Relaxed structures from a DFT study of O in place of N at the 180° domain wall on (21-30) in wurtzite AlN

They can include metastable forms and reference structures, such as a clean host or a free molecule. Learned potentials proposed many of the starting structures, and made any amorphous part.

The defect with the wall at one place (Al108N107O, charge +1), relaxed in r2SCAN+rVV10:
216
Lattice="9.8285 0 0 0 8.3758 0 -0.0001 2.9919 28.0527" pbc="T T T"
N 2.591 0.243 0.378
N 7.506 0.243 0.378
Al 4.516 0.255 0.384
Al 9.43 0.255 0.384
N 0.134 2.026 0.725
Al 2.059 2.012 0.727
N 5.048 2.026 0.725
Al 6.973 2.012 0.727
N 2.589 5.634 1.42
Al 4.518 5.638 1.426
N 7.503 5.634 1.42
Al 9.432 5.638 1.426
N 0.148 7.424 1.747
Al 2.042 7.417 1.736
N 5.062 7.424 1.747
Al 6.957 7.417 1.735
N 2.603 2.639 2.438
Al 4.501 2.639 2.43
N 7.517 2.639 2.438
Al 9.415 2.639 2.43
N 0.147 4.428 2.785
Al 2.045 4.432 2.774
N 5.061 4.429 2.785
Al 6.959 4.432 2.773
N 2.6 8.022 3.472
Al 4.502 8.025 3.472
N 7.515 8.022 3.471
Al 9.417 8.024 3.471
N 0.144 1.442 3.82
Al 2.047 1.439 3.815
N 5.058 1.442 3.82
Al 6.961 1.439 3.814
N 2.601 5.028 4.511
Al 4.503 5.029 4.507
N 7.516 5.028 4.51
Al 9.418 5.029 4.506
Al 2.048 6.824 4.846
Al 6.962 6.824 4.844
N 0.144 6.824 4.855
N 5.058 6.824 4.855
N 2.601 2.038 5.548
Al 4.504 2.039 5.539
N 7.516 2.038 5.547
Al 9.419 2.038 5.539
N 0.145 3.833 5.895
Al 2.048 3.833 5.884
N 5.058 3.833 5.895
Al 6.961 3.833 5.882
N 2.601 7.422 6.584
Al 4.504 7.423 6.574
N 7.516 7.422 6.581
Al 9.419 7.422 6.574
N 0.145 0.84 6.93
Al 2.047 0.84 6.919
N 5.058 0.841 6.929
Al 6.961 0.84 6.917
N 2.601 4.431 7.623
Al 4.504 4.432 7.612
N 7.516 4.431 7.621
Al 9.419 4.431 7.611
Al 6.959 6.226 7.948
N 0.145 6.226 7.969
Al 2.047 6.226 7.953
N 5.057 6.227 7.968
Al 4.503 1.44 8.644
Al 9.418 1.439 8.643
N 2.6 1.436 8.659
N 7.516 1.437 8.656
N 0.146 3.232 9.005
Al 2.048 3.23 8.986
N 5.056 3.233 9.006
Al 6.956 3.229 8.981
N 2.602 6.825 9.699
Al 4.503 6.824 9.687
N 7.519 6.828 9.689
Al 9.414 6.827 9.68
N 0.147 8.616 10.043
Al 2.046 8.619 10.034
N 5.058 8.617 10.039
Al 6.955 8.617 10.027
N 2.607 3.832 10.732
Al 4.505 3.838 10.726
N 7.519 3.83 10.721
Al 9.408 3.835 10.713
Al 2.064 5.612 11.037
Al 6.978 5.615 11.024
N 0.124 5.617 11.063
N 5.052 5.623 11.059
Al 4.516 9.243 11.737
N 7.506 9.229 11.748
Al 9.424 9.244 11.732
N 2.587 9.233 11.757
N 0.125 2.646 12.101
Al 2.062 2.631 12.079
N 5.054 2.637 12.1
Al 6.976 2.624 12.069
Al 5.161 6.242 12.846
Al 0.237 6.284 12.808
N 2.13 6.222 12.871
N 7.106 6.222 12.85
Al 2.697 8.001 13.204
N 4.621 8.003 13.196
Al 7.597 8.009 13.2
N 9.523 8.009 13.212
Al 0.233 3.193 13.891
Al 5.16 3.241 13.895
N 7.11 3.25 13.886
N 2.132 3.266 13.901
Al 2.733 5.03 14.211
N 4.625 5.032 14.216
Al 7.548 5.03 14.212
O 9.494 5.032 14.216
Al 0.257 8.629 14.91
N 2.15 8.633 14.909
Al 5.162 8.623 14.905
N 7.061 8.628 14.909
N 4.608 2.042 15.247
Al 2.71 2.05 15.256
Al 7.614 2.039 15.262
N 9.515 2.048 15.259
N 2.138 5.63 15.926
N 7.087 5.631 15.933
Al 5.169 5.636 15.956
Al 0.267 5.659 16.02
Al 2.711 7.433 16.295
N 4.611 7.423 16.285
Al 7.613 7.435 16.297
N 9.52 7.425 16.277
Al 0.256 2.634 16.997
N 2.153 2.639 16.978
Al 5.161 2.637 16.989
N 7.064 2.638 16.978
Al 2.709 4.43 17.332
N 4.611 4.437 17.316
Al 7.613 4.427 17.336
N 9.52 4.432 17.308
Al 0.249 8.027 18.032
N 2.149 8.021 18.009
Al 5.162 8.024 18.026
N 7.066 8.022 18.012
Al 2.707 9.817 18.371
N 4.608 9.817 18.357
Al 7.615 9.818 18.372
N 9.52 9.818 18.357
N 2.149 5.031 19.043
N 7.065 5.031 19.046
Al 0.248 5.032 19.068
Al 5.161 5.033 19.062
Al 2.705 6.826 19.406
N 4.607 6.826 19.393
Al 7.617 6.826 19.407
N 9.521 6.825 19.39
Al 0.247 10.414 20.1
N 2.149 10.414 20.084
Al 5.16 10.415 20.098
N 7.063 10.415 20.086
Al 2.704 3.833 20.44
N 4.606 3.834 20.428
Al 7.616 3.833 20.442
N 9.519 3.833 20.427
Al 0.246 7.424 21.134
N 2.148 7.423 21.12
Al 5.16 7.424 21.133
N 7.063 7.423 21.121
Al 2.703 9.217 21.478
N 4.606 9.218 21.467
Al 7.617 9.217 21.478
N 9.52 9.217 21.467
Al 0.245 4.431 22.168
N 2.148 4.431 22.155
Al 5.159 4.432 22.168
N 7.062 4.431 22.156
Al 2.703 6.226 22.512
N 4.605 6.226 22.503
Al 7.617 6.226 22.512
N 9.52 6.226 22.502
Al 0.245 9.816 23.206
N 2.148 9.816 23.195
Al 5.159 9.816 23.206
N 7.063 9.816 23.196
Al 2.704 3.235 23.544
N 4.605 3.236 23.539
Al 7.618 3.235 23.545
N 9.52 3.236 23.539
Al 0.246 6.825 24.237
N 2.148 6.822 24.23
Al 5.16 6.825 24.237
N 7.063 6.822 24.231
Al 2.705 8.615 24.58
N 4.606 8.618 24.579
Al 7.619 8.615 24.58
N 9.52 8.618 24.578
Al 0.247 3.832 25.277
N 2.146 3.835 25.265
Al 5.161 3.832 25.277
N 7.06 3.835 25.265
Al 2.706 5.625 25.621
N 4.604 5.625 25.613
Al 7.62 5.625 25.621
N 9.518 5.625 25.612
Al 0.25 9.223 26.315
N 2.145 9.216 26.303
Al 5.164 9.223 26.315
N 7.059 9.216 26.303
Al 2.689 11.002 26.625
N 4.617 11.005 26.631
Al 7.603 11.002 26.625
N 9.532 11.005 26.63
N 2.158 6.238 27.325
N 7.073 6.238 27.325
Al 0.234 6.252 27.324
Al 5.148 6.252 27.325
Al 2.691 8.009 27.667
N 4.615 8.021 27.672
Al 7.605 8.009 27.667
N 9.529 8.021 27.672

The defect with the wall at one place (Al108N107O, charge +1), relaxed in r2SCAN+rVV10:
216
Lattice="9.8285 0 0 0 8.3758 0 -0.0001 2.9919 28.0527" pbc="T T T"
N 2.592 0.242 0.378
N 7.507 0.242 0.378
Al 4.516 0.255 0.384
Al 9.431 0.255 0.384
N 0.135 2.026 0.726
Al 2.06 2.012 0.727
N 5.049 2.026 0.726
Al 6.974 2.012 0.727
N 2.59 5.634 1.42
Al 4.519 5.638 1.426
N 7.505 5.634 1.42
Al 9.433 5.638 1.426
N 0.149 7.424 1.748
Al 2.044 7.417 1.736
N 5.063 7.424 1.748
Al 6.958 7.417 1.736
N 2.605 2.639 2.438
Al 4.502 2.639 2.431
N 7.519 2.639 2.438
Al 9.417 2.638 2.431
N 0.148 4.428 2.785
Al 2.047 4.432 2.774
N 5.062 4.429 2.785
Al 6.961 4.432 2.774
N 2.602 8.022 3.473
Al 4.504 8.024 3.472
N 7.517 8.022 3.473
Al 9.419 8.024 3.472
N 0.146 1.442 3.821
Al 2.049 1.439 3.815
N 5.06 1.442 3.82
Al 6.963 1.439 3.815
N 2.604 5.028 4.511
Al 4.505 5.029 4.507
N 7.518 5.028 4.511
Al 9.42 5.029 4.507
Al 2.051 6.824 4.847
Al 6.965 6.823 4.847
N 0.147 6.824 4.856
N 5.061 6.824 4.856
N 2.604 2.038 5.549
Al 4.507 2.038 5.54
N 7.519 2.038 5.548
Al 9.421 2.038 5.54
N 0.148 3.832 5.894
Al 2.05 3.833 5.883
N 5.061 3.833 5.894
Al 6.964 3.832 5.882
N 2.604 7.422 6.585
Al 4.507 7.423 6.575
N 7.519 7.421 6.585
Al 9.422 7.422 6.575
N 0.147 0.841 6.932
Al 2.05 0.841 6.92
N 5.061 0.841 6.931
Al 6.964 0.84 6.919
N 2.605 4.431 7.622
Al 4.507 4.431 7.611
N 7.519 4.431 7.62
Al 9.422 4.43 7.61
N 0.148 6.224 7.97
Al 2.052 6.225 7.956
N 5.062 6.226 7.968
Al 6.964 6.224 7.954
Al 4.507 1.44 8.648
Al 9.422 1.439 8.648
N 2.603 1.44 8.661
N 7.519 1.438 8.659
N 0.149 3.235 9.005
Al 2.051 3.235 8.988
N 5.06 3.236 9.004
Al 6.96 3.233 8.983
N 2.602 6.822 9.699
Al 4.505 6.827 9.68
N 7.521 6.82 9.699
Al 9.422 6.828 9.677
N 0.147 8.618 10.047
Al 2.05 8.618 10.027
N 5.058 8.618 10.042
Al 6.959 8.615 10.023
N 2.607 3.838 10.731
Al 4.507 3.83 10.723
N 7.521 3.836 10.724
Al 9.415 3.828 10.714
N 0.15 5.618 11.088
Al 2.054 5.625 11.071
N 5.065 5.626 11.077
Al 6.957 5.62 11.058
N 2.603 9.223 11.771
Al 4.501 9.223 11.762
N 7.525 9.211 11.765
Al 9.415 9.223 11.761
N 0.124 2.639 12.1
Al 2.064 2.635 12.075
N 5.054 2.629 12.093
Al 6.98 2.622 12.063
Al 9.414 6.291 12.731
N 2.587 6.235 12.796
N 7.528 6.231 12.797
Al 4.514 6.258 12.767
N 0.137 8.014 13.14
Al 2.07 8.014 13.126
N 5.052 8.019 13.128
Al 6.97 8.02 13.124
Al 0.23 3.203 13.888
Al 5.162 3.236 13.887
N 7.104 3.241 13.88
N 2.13 3.263 13.898
Al 2.735 5.006 14.24
N 4.654 5.02 14.229
Al 7.494 5.019 14.227
O 9.498 5.009 14.244
Al 0.238 8.637 14.941
N 2.16 8.639 14.927
Al 5.144 8.631 14.936
N 7.076 8.631 14.926
N 4.604 2.046 15.246
Al 2.709 2.044 15.254
Al 7.616 2.034 15.258
N 9.512 2.053 15.258
N 2.13 5.631 15.922
N 7.079 5.635 15.939
Al 0.258 5.65 16
Al 5.168 5.636 15.955
Al 2.706 7.435 16.288
N 4.603 7.419 16.287
Al 7.613 7.437 16.293
N 9.514 7.417 16.276
Al 0.254 2.637 16.998
N 2.151 2.641 16.977
Al 5.159 2.642 16.989
N 7.061 2.641 16.975
Al 2.705 4.43 17.334
N 4.606 4.44 17.318
Al 7.612 4.427 17.338
N 9.517 4.434 17.308
Al 0.247 8.024 18.032
N 2.146 8.019 18.008
Al 5.159 8.023 18.028
N 7.063 8.021 18.011
Al 2.703 9.816 18.368
N 4.605 9.817 18.355
Al 7.612 9.817 18.369
N 9.517 9.816 18.354
N 2.145 5.032 19.043
N 7.062 5.031 19.046
Al 0.245 5.032 19.066
Al 5.158 5.033 19.062
Al 2.702 6.826 19.405
N 4.604 6.826 19.394
Al 7.614 6.826 19.406
N 9.518 6.824 19.391
Al 0.244 10.413 20.098
N 2.146 10.414 20.083
Al 5.158 10.415 20.097
N 7.061 10.414 20.084
Al 2.701 3.832 20.439
N 4.604 3.834 20.428
Al 7.614 3.832 20.441
N 9.517 3.833 20.425
Al 0.244 7.423 21.133
N 2.146 7.423 21.12
Al 5.158 7.424 21.134
N 7.061 7.423 21.121
Al 2.701 9.217 21.477
N 4.604 9.218 21.467
Al 7.614 9.217 21.477
N 9.518 9.217 21.466
Al 0.244 4.431 22.167
N 2.146 4.431 22.155
Al 5.158 4.431 22.167
N 7.061 4.431 22.156
Al 2.701 6.225 22.511
N 4.604 6.226 22.503
Al 7.615 6.225 22.512
N 9.518 6.225 22.502
Al 0.243 9.816 23.205
N 2.147 9.815 23.195
Al 5.157 9.816 23.205
N 7.061 9.816 23.196
Al 2.702 3.235 23.544
N 4.604 3.236 23.54
Al 7.617 3.235 23.544
N 9.518 3.236 23.539
Al 0.245 6.824 24.237
N 2.147 6.821 24.23
Al 5.159 6.825 24.237
N 7.062 6.822 24.231
Al 2.704 8.615 24.579
N 4.605 8.618 24.578
Al 7.618 8.615 24.579
N 9.52 8.617 24.578
Al 0.247 3.832 25.277
N 2.145 3.835 25.265
Al 5.161 3.832 25.277
N 7.06 3.835 25.266
Al 2.706 5.625 25.621
N 4.603 5.625 25.613
Al 7.62 5.625 25.621
N 9.517 5.624 25.612
Al 0.25 9.222 26.315
N 2.144 9.215 26.303
Al 5.164 9.222 26.315
N 7.059 9.215 26.303
Al 2.689 11.001 26.625
N 4.617 11.005 26.631
Al 7.603 11.001 26.625
N 9.532 11.005 26.63
N 2.159 6.238 27.325
N 7.073 6.238 27.325
Al 0.234 6.251 27.325
Al 5.148 6.251 27.325
Al 2.691 8.008 27.667
N 4.615 8.021 27.672
Al 7.605 8.008 27.667
N 9.53 8.021 27.672

The defect with the wall at one place (Al108N107O, charge +1), relaxed in r2SCAN+rVV10:
216
Lattice="9.8285 0 0 0 8.3758 0 -0.0001 2.9919 28.0527" pbc="T T T"
N 2.595 0.243 0.379
N 7.51 0.242 0.38
Al 4.52 0.255 0.386
Al 9.434 0.255 0.386
N 0.138 2.026 0.727
Al 2.063 2.012 0.728
N 5.052 2.026 0.727
Al 6.977 2.012 0.728
N 2.593 5.635 1.421
Al 4.522 5.638 1.428
N 7.508 5.634 1.421
Al 9.436 5.638 1.427
N 0.152 7.424 1.749
Al 2.047 7.417 1.737
N 5.066 7.424 1.749
Al 6.961 7.417 1.738
N 2.607 2.639 2.439
Al 4.505 2.639 2.432
N 7.522 2.639 2.439
Al 9.419 2.639 2.432
N 0.151 4.429 2.786
Al 2.05 4.432 2.775
N 5.065 4.429 2.786
Al 6.964 4.432 2.775
N 2.605 8.022 3.474
Al 4.507 8.025 3.473
N 7.519 8.022 3.474
Al 9.421 8.024 3.474
N 0.149 1.442 3.821
Al 2.051 1.439 3.815
N 5.063 1.442 3.821
Al 6.965 1.439 3.816
N 2.606 5.028 4.512
Al 4.508 5.029 4.508
N 7.521 5.028 4.512
Al 9.422 5.029 4.508
Al 2.053 6.824 4.848
Al 6.967 6.824 4.848
N 0.149 6.824 4.858
N 5.064 6.824 4.857
N 2.607 2.038 5.549
Al 4.51 2.039 5.541
N 7.521 2.038 5.549
Al 9.424 2.038 5.54
N 0.15 3.833 5.896
Al 2.053 3.833 5.885
N 5.064 3.833 5.896
Al 6.967 3.833 5.885
N 2.607 7.422 6.586
Al 4.51 7.423 6.576
N 7.522 7.421 6.587
Al 9.424 7.422 6.576
N 0.15 0.841 6.931
Al 2.053 0.841 6.919
N 5.064 0.841 6.931
Al 6.967 0.841 6.92
N 2.607 4.431 7.623
Al 4.51 4.432 7.612
N 7.522 4.431 7.623
Al 9.424 4.431 7.611
N 0.151 6.225 7.972
Al 2.054 6.225 7.955
N 5.064 6.226 7.97
Al 6.967 6.225 7.957
Al 4.51 1.44 8.647
Al 9.424 1.439 8.646
N 2.607 1.439 8.658
N 7.522 1.439 8.659
N 0.151 3.234 9.005
Al 2.055 3.233 8.989
N 5.064 3.234 9.005
Al 6.965 3.233 8.989
N 2.606 6.824 9.699
Al 4.511 6.827 9.684
N 7.523 6.824 9.703
Al 9.424 6.827 9.681
N 0.151 8.62 10.045
Al 2.054 8.62 10.025
N 5.064 8.621 10.042
Al 6.965 8.621 10.027
N 2.608 3.831 10.731
Al 4.512 3.833 10.718
N 7.519 3.831 10.731
Al 9.418 3.83 10.709
N 0.151 5.619 11.09
Al 2.055 5.621 11.056
N 5.062 5.628 11.082
Al 6.962 5.621 11.061
N 2.609 9.223 11.766
Al 4.51 9.216 11.761
N 7.526 9.223 11.771
Al 9.421 9.216 11.758
N 0.156 2.642 12.112
Al 2.055 2.635 12.098
N 5.065 2.635 12.118
Al 6.963 2.639 12.106
N 2.592 6.226 12.804
Al 4.5 6.239 12.794
N 7.539 6.216 12.817
Al 9.41 6.268 12.757
N 0.14 8.007 13.133
Al 2.072 8.023 13.118
N 5.05 8.011 13.127
Al 6.977 8.017 13.12
Al 4.509 3.248 13.815
Al 9.438 3.216 13.802
N 2.565 3.25 13.828
N 7.538 3.276 13.82
O 0.17 5.026 14.151
Al 2.174 5.028 14.173
N 5.015 5.03 14.171
Al 6.934 5.02 14.157
Al 0.242 8.638 14.933
N 2.16 8.623 14.925
Al 5.151 8.633 14.932
N 7.079 8.632 14.922
Al 2.693 2.011 15.288
N 4.615 2.029 15.267
Al 7.606 2.024 15.282
N 9.543 2.041 15.267
N 2.141 5.633 15.947
N 7.083 5.636 15.949
Al 5.153 5.643 15.986
Al 0.253 5.661 16.033
Al 2.714 7.431 16.291
N 4.603 7.423 16.289
Al 7.615 7.425 16.285
N 9.517 7.422 16.276
Al 0.256 2.636 16.992
N 2.149 2.641 16.984
Al 5.164 2.639 16.985
N 7.062 2.645 16.979
Al 2.71 4.427 17.337
N 4.603 4.434 17.323
Al 7.613 4.435 17.327
N 9.518 4.43 17.31
Al 0.249 8.029 18.033
N 2.149 8.021 18.009
Al 5.165 8.026 18.03
N 7.068 8.023 18.008
Al 2.708 9.815 18.376
N 4.609 9.819 18.358
Al 7.616 9.817 18.372
N 9.52 9.819 18.356
N 2.148 5.03 19.045
N 7.066 5.03 19.045
Al 0.247 5.031 19.07
Al 5.164 5.032 19.066
Al 2.705 6.826 19.406
N 4.608 6.826 19.394
Al 7.617 6.826 19.404
N 9.521 6.824 19.39
Al 0.247 10.414 20.099
N 2.15 10.414 20.086
Al 5.162 10.415 20.099
N 7.065 10.415 20.086
Al 2.705 3.833 20.442
N 4.607 3.834 20.43
Al 7.617 3.833 20.441
N 9.521 3.833 20.428
Al 0.247 7.423 21.134
N 2.15 7.423 21.121
Al 5.162 7.424 21.134
N 7.065 7.423 21.12
Al 2.705 9.217 21.479
N 4.608 9.218 21.468
Al 7.618 9.217 21.478
N 9.521 9.217 21.468
Al 0.247 4.431 22.169
N 2.15 4.431 22.157
Al 5.162 4.432 22.169
N 7.065 4.431 22.157
Al 2.705 6.226 22.513
N 4.608 6.226 22.504
Al 7.619 6.226 22.512
N 9.522 6.226 22.503
Al 0.247 9.816 23.206
N 2.151 9.816 23.197
Al 5.161 9.816 23.207
N 7.065 9.816 23.197
Al 2.706 3.235 23.546
N 4.608 3.236 23.541
Al 7.62 3.235 23.546
N 9.522 3.236 23.54
Al 0.249 6.825 24.238
N 2.151 6.822 24.232
Al 5.163 6.825 24.238
N 7.066 6.822 24.232
Al 2.707 8.615 24.581
N 4.609 8.618 24.58
Al 7.622 8.615 24.581
N 9.523 8.618 24.579
Al 0.25 3.832 25.278
N 2.149 3.835 25.267
Al 5.165 3.832 25.279
N 7.063 3.835 25.267
Al 2.709 5.625 25.622
N 4.607 5.625 25.614
Al 7.623 5.625 25.622
N 9.521 5.625 25.613
Al 0.253 9.223 26.316
N 2.148 9.216 26.305
Al 5.168 9.223 26.317
N 7.062 9.216 26.304
Al 2.692 11.002 26.626
N 4.621 11.005 26.632
Al 7.607 11.002 26.626
N 9.535 11.005 26.632
N 2.162 6.238 27.326
N 7.076 6.238 27.326
Al 0.237 6.252 27.326
Al 5.151 6.252 27.326
Al 2.694 8.009 27.668
N 4.619 8.021 27.674
Al 7.609 8.009 27.668
N 9.533 8.021 27.674

The defect with the wall at one place (Al108N107O, charge +1), relaxed in r2SCAN+rVV10:
216
Lattice="9.8285 0 0 0 8.3758 0 -0.0001 2.9919 28.0527" pbc="T T T"
N 2.595 0.242 0.379
N 7.51 0.242 0.379
Al 4.52 0.255 0.385
Al 9.434 0.255 0.385
N 0.138 2.026 0.727
Al 2.063 2.012 0.728
N 5.052 2.026 0.727
Al 6.977 2.012 0.728
N 2.593 5.634 1.421
Al 4.522 5.638 1.428
N 7.507 5.634 1.421
Al 9.436 5.638 1.428
N 0.152 7.424 1.749
Al 2.046 7.417 1.737
N 5.066 7.424 1.749
Al 6.961 7.417 1.737
N 2.607 2.639 2.439
Al 4.505 2.639 2.432
N 7.521 2.639 2.439
Al 9.419 2.639 2.432
N 0.151 4.429 2.786
Al 2.049 4.432 2.775
N 5.065 4.429 2.786
Al 6.963 4.432 2.776
N 2.605 8.022 3.474
Al 4.506 8.025 3.473
N 7.519 8.022 3.474
Al 9.421 8.025 3.473
N 0.148 1.442 3.821
Al 2.051 1.439 3.816
N 5.062 1.442 3.821
Al 6.965 1.439 3.816
N 2.606 5.028 4.512
Al 4.508 5.029 4.508
N 7.52 5.028 4.513
Al 9.422 5.029 4.508
Al 2.053 6.824 4.847
Al 6.967 6.824 4.848
N 0.149 6.824 4.858
N 5.063 6.824 4.857
N 2.606 2.038 5.549
Al 4.509 2.039 5.541
N 7.521 2.038 5.55
Al 9.423 2.039 5.541
N 0.149 3.833 5.896
Al 2.052 3.833 5.885
N 5.063 3.833 5.896
Al 6.966 3.833 5.885
N 2.606 7.422 6.585
Al 4.51 7.423 6.576
N 7.521 7.422 6.587
Al 9.424 7.423 6.576
N 0.149 0.841 6.932
Al 2.053 0.841 6.92
N 5.063 0.842 6.932
Al 6.966 0.841 6.921
N 2.606 4.431 7.623
Al 4.509 4.432 7.612
N 7.521 4.431 7.624
Al 9.423 4.431 7.611
N 0.15 6.225 7.971
Al 2.053 6.226 7.954
N 5.064 6.227 7.969
Al 6.966 6.226 7.957
Al 4.509 1.44 8.647
Al 9.423 1.44 8.646
N 2.606 1.44 8.659
N 7.521 1.44 8.661
N 0.15 3.235 9.007
Al 2.054 3.234 8.99
N 5.063 3.235 9.006
Al 6.964 3.234 8.99
N 2.605 6.824 9.697
Al 4.51 6.827 9.682
N 7.523 6.824 9.701
Al 9.423 6.827 9.68
N 0.15 8.619 10.045
Al 2.054 8.62 10.028
N 5.063 8.62 10.041
Al 6.965 8.621 10.03
N 2.606 3.834 10.732
Al 4.511 3.833 10.721
N 7.519 3.833 10.733
Al 9.418 3.83 10.714
N 0.151 5.622 11.089
Al 2.055 5.626 11.056
N 5.062 5.631 11.08
Al 6.963 5.626 11.062
N 2.603 9.218 11.769
Al 4.509 9.218 11.755
N 7.523 9.218 11.773
Al 9.421 9.219 11.753
N 0.15 2.647 12.12
Al 2.055 2.635 12.093
N 5.061 2.637 12.118
Al 6.961 2.637 12.098
N 2.589 6.231 12.803
Al 4.501 6.234 12.79
N 7.539 6.219 12.818
Al 9.414 6.261 12.758
Al 2.053 8.031 13.149
N 5.064 8.015 13.145
N 0.153 8.011 13.155
Al 6.961 8.026 13.152
N 2.591 3.239 13.837
Al 4.499 3.228 13.839
Al 9.411 3.193 13.828
N 7.539 3.26 13.84
O 0.168 5.02 14.148
Al 2.182 5.027 14.166
N 5.011 5.026 14.166
Al 6.932 5.023 14.151
N 2.594 8.635 14.856
Al 4.522 8.644 14.854
N 7.511 8.643 14.855
Al 9.429 8.653 14.856
Al 2.07 2.026 15.208
N 5.05 2.042 15.198
Al 6.973 2.035 15.204
N 0.142 2.055 15.198
N 2.141 5.625 15.942
N 7.08 5.629 15.945
Al 5.154 5.644 15.981
Al 0.256 5.66 16.024
Al 2.698 7.41 16.316
N 4.616 7.409 16.305
Al 7.599 7.404 16.311
N 9.533 7.408 16.291
Al 0.238 2.644 17.021
N 2.163 2.644 17
Al 5.148 2.647 17.017
N 7.077 2.647 16.998
Al 2.713 4.42 17.335
N 4.602 4.437 17.323
Al 7.616 4.428 17.324
N 9.517 4.434 17.308
Al 0.25 8.027 18.026
N 2.146 8.022 18.012
Al 5.167 8.024 18.024
N 7.065 8.025 18.011
Al 2.709 9.816 18.37
N 4.606 9.813 18.361
Al 7.618 9.819 18.366
N 9.518 9.813 18.358
N 2.149 5.032 19.043
N 7.068 5.032 19.043
Al 0.249 5.035 19.07
Al 5.165 5.035 19.067
Al 2.707 6.825 19.409
N 4.609 6.828 19.395
Al 7.618 6.825 19.407
N 9.522 6.827 19.391
Al 0.249 10.412 20.102
N 2.15 10.412 20.085
Al 5.164 10.414 20.102
N 7.065 10.413 20.085
Al 2.705 3.832 20.439
N 4.608 3.834 20.428
Al 7.617 3.832 20.438
N 9.522 3.832 20.425
Al 0.248 7.424 21.134
N 2.15 7.423 21.122
Al 5.163 7.424 21.134
N 7.066 7.423 21.122
Al 2.705 9.217 21.479
N 4.608 9.218 21.47
Al 7.619 9.218 21.478
N 9.522 9.217 21.468
Al 0.248 4.431 22.168
N 2.15 4.431 22.155
Al 5.162 4.431 22.168
N 7.065 4.431 22.156
Al 2.705 6.225 22.513
N 4.608 6.226 22.504
Al 7.619 6.225 22.512
N 9.522 6.225 22.503
Al 0.248 9.816 23.207
N 2.151 9.816 23.197
Al 5.162 9.816 23.207
N 7.066 9.816 23.197
Al 2.707 3.235 23.545
N 4.609 3.236 23.541
Al 7.621 3.235 23.545
N 9.523 3.236 23.54
Al 0.249 6.824 24.238
N 2.152 6.822 24.232
Al 5.163 6.825 24.238
N 7.066 6.822 24.232
Al 2.708 8.615 24.581
N 4.609 8.617 24.58
Al 7.622 8.615 24.581
N 9.524 8.617 24.58
Al 0.251 3.832 25.278
N 2.149 3.835 25.266
Al 5.165 3.832 25.278
N 7.064 3.835 25.266
Al 2.709 5.625 25.622
N 4.607 5.625 25.614
Al 7.624 5.625 25.622
N 9.521 5.625 25.613
Al 0.253 9.222 26.317
N 2.148 9.215 26.304
Al 5.168 9.223 26.317
N 7.063 9.215 26.305
Al 2.693 11.002 26.626
N 4.621 11.005 26.632
Al 7.607 11.002 26.626
N 9.535 11.005 26.632
N 2.162 6.238 27.326
N 7.077 6.238 27.326
Al 0.237 6.252 27.326
Al 5.152 6.252 27.326
Al 2.694 8.009 27.668
N 4.619 8.021 27.674
Al 7.609 8.009 27.668
N 9.533 8.021 27.674
